Relaxed crystal structures

LuCoGeSi (Cmcm), relaxed in r2SCAN:
{"group": "Cmcm", "cell": {"a": 3.947, "b": 16.626, "c": 3.919}, "sites": [["Lu", "4c", 0, 0.115, 0.25], ["Co", "4c", 0, 0.3199, 0.25], ["Ge", "4c", 0, 0.4547, 0.25], ["Si", "4c", 0, 0.7499, 0.25]]}

LuCoGaGe (Cmcm), relaxed in r2SCAN:
{"group": "Cmcm", "cell": {"a": 3.996, "b": 17.575, "c": 3.864}, "sites": [["Lu", "4c", 0, 0.1139, 0.25], ["Co", "4c", 0, 0.3299, 0.25], ["Ge", "4c", 0, 0.4569, 0.25], ["Ga", "4c", 0, 0.7512, 0.25]]}

LuNiGaGe (Cmcm), no spin, relaxed in r2SCAN:
{"group": "Cmcm", "cell": {"a": 3.97, "b": 17.543, "c": 3.911}, "sites": [["Lu", "4c", 0, 0.1114, 0.25], ["Ni", "4c", 0, 0.33, 0.25], ["Ge", "4c", 0, 0.4575, 0.25], ["Ga", "4c", 0, 0.7503, 0.25]]}

LuYCo2Ge4 (Pmma), relaxed in r2SCAN:
{"group": "Pmma", "cell": {"a": 4.1, "b": 4.083, "c": 16.444}, "sites": [["Lu", "2e", 0.25, 0, 0.1105], ["Y", "2f", 0.25, 0.5, 0.6105], ["Co", "2e", 0.25, 0, 0.3186], ["Co", "2f", 0.25, 0.5, 0.8212], ["Ge", "2e", 0.25, 0, 0.4551], ["Ge", "2f", 0.25, 0.5, 0.9561], ["Ge", "2e", 0.25, 0, 0.7511], ["Ge", "2f", 0.25, 0.5, 0.2476]]}

YScCo2Ge4 (Pmma), relaxed in r2SCAN:
{"group": "Pmma", "cell": {"a": 4.063, "b": 4.059, "c": 16.42}, "sites": [["Sc", "2e", 0.25, 0, 0.1129], ["Y", "2f", 0.25, 0.5, 0.6115], ["Co", "2e", 0.25, 0, 0.3177], ["Co", "2f", 0.25, 0.5, 0.8231], ["Ge", "2e", 0.25, 0, 0.4545], ["Ge", "2f", 0.25, 0.5, 0.9568], ["Ge", "2e", 0.25, 0, 0.7535], ["Ge", "2f", 0.25, 0.5, 0.2453]]}

YScCo2Ge4 (Amm2), no spin, relaxed in r2SCAN:
{"group": "Amm2", "cell": {"a": 4.061, "b": 4.066, "c": 16.398}, "sites": [["Sc", "2a", 0, 0, 0.1135], ["Y", "2b", 0.5, 0, 0.8898], ["Co", "2a", 0, 0, 0.3193], ["Co", "2b", 0.5, 0, 0.6789], ["Ge", "2a", 0, 0, 0.4562], ["Ge", "2b", 0.5, 0, 0.5452], ["Ge", "2a", 0, 0, 0.7471], ["Ge", "2b", 0.5, 0, 0.248]]}

YScCo2Ge4 (P21/m), relaxed in r2SCAN:
{"group": "P2_1/m", "cell": {"a": 4.084, "b": 4.06, "c": 16.382, "beta": 92.7}, "sites": [["Y", "2e", 0.0211, 0.25, 0.111], ["Sc", "2e", 0.424, 0.25, 0.6164], ["Co", "2e", 0.0571, 0.25, 0.3246], ["Co", "2e", 0.4631, 0.25, 0.8171], ["Ge", "2e", 0.1039, 0.25, 0.4597], ["Ge", "2e", 0.4907, 0.25, 0.9544], ["Ge", "2e", 0.545, 0.25, 0.2537], ["Ge", "2e", 0.9498, 0.25, 0.7458]]}
